Relaxed point defects in AgZn2BO4 (P1)

Each is one defect in a periodic cell, named by the atoms that it adds and removes. Nearby atoms may have rearranged, and its site needn't be the most stable one. Unless it was free, the lattice is the bulk crystal's, which may come from another functional.

One O vacancy (Ag12B12O47Zn24), relaxed in r2SCAN+rVV10:
95
Lattice="-7.1775 7.3074 -5.1419 9.944 -2.5723 -5.1989 -12.969 2.1679 -15.5704" pbc="T T T"
O -10.64 6.44 -23.067
Zn -9.142 5.317 -22.62
Zn -13.5 7.766 -22.461
O -5.267 2.776 -20.804
Ag -7.141 3.761 -20.845
O -8.988 4.811 -20.781
Zn -9.063 5.446 -18.972
Zn -4.807 2.975 -18.933
Zn -13.416 7.933 -18.78
O -11.836 4.076 -18.59
B -11.922 5.449 -18.458
O -10.779 6.203 -18.479
O -16.211 6.568 -18.386
O -3.332 4.066 -18.332
O -13.135 6.075 -18.271
O -7.623 6.58 -18.282
O -17.465 8.606 -18.29
O -7.694 1.597 -18.201
O -6.497 3.653 -18.156
B -16.264 7.936 -18.221
B -7.696 2.969 -18.09
O -4.595 1.212 -18.041
B -3.418 0.502 -17.907
O -8.869 3.69 -17.941
O -2.208 1.144 -17.773
Zn -14.801 5.479 -17.483
Zn -6.22 5.458 -17.414
Zn -1.989 3.013 -17.254
Zn -10.619 3.069 -17.316
Ag -12.487 2.479 -15.579
O -6.729 5.268 -15.577
Ag -8.666 6.11 -15.642
O -10.572 7.028 -15.563
O -6.22 1.071 -15.502
Ag -4.342 2.169 -15.504
Ag -11.244 4.9 -15.524
Ag -6.961 3.113 -15.418
O -2.517 3.218 -15.404
Ag -2.644 5.332 -15.427
Zn -10.643 3.121 -13.74
Zn -6.189 5.517 -13.746
Zn -1.985 3.067 -13.544
O 2.597 -1.196 -13.061
B -13.323 8.017 -13.137
O -9.122 4.142 -13.049
B -0.507 0.631 -12.907
O -5.999 3.751 -12.854
O -0.505 4.169 -12.917
B -9.087 5.514 -12.902
O -7.874 6.175 -12.943
O -7.911 1.296 -12.825
O -1.716 1.277 -12.844
O 0.673 1.323 -12.733
O -4.856 1.679 -12.665
B -4.813 3.054 -12.713
O -10.237 6.251 -12.713
O -3.615 3.721 -12.622
Zn -3.399 0.5 -12.178
Zn -7.743 3.076 -12.089
Zn -3.379 5.591 -12.11
Zn 0.945 3.119 -12.036
Ag -5.805 4.836 -10.355
O -7.677 3.722 -10.288
O 1.322 3.773 -10.281
O -3.956 5.845 -10.284
Ag -8.443 5.764 -10.218
Zn -3.335 0.602 -8.705
Zn 5.242 0.688 -8.642
Zn 0.982 3.204 -8.492
Zn -7.65 3.214 -8.442
Zn -3.375 5.669 -8.445
O 2.469 -0.676 -8.069
O -4.99 1.44 -8.115
O -1.87 1.794 -8.125
B 2.402 0.702 -8.016
O 3.557 1.445 -8.046
O 1.189 1.35 -7.922
B -1.906 3.156 -7.901
O -3.098 3.837 -7.863
B 6.677 -1.761 -7.733
O -0.72 3.835 -7.696
O -7.333 6.403 -7.704
O 5.509 -1.039 -7.6
O -6.222 4.308 -7.568
B -6.165 5.682 -7.575
O -4.958 6.333 -7.437
Zn -0.483 0.721 -7.167
Zn -4.759 3.132 -7.097
O -0.967 0.615 -5.31
Ag -2.819 1.611 -5.328
O -4.698 2.609 -5.249
Ag 7.72 -1.544 -5.099
Ag 3.187 0.654 -5.11
Zn -0.401 0.834 -3.485
O -2.069 1.493 -2.633
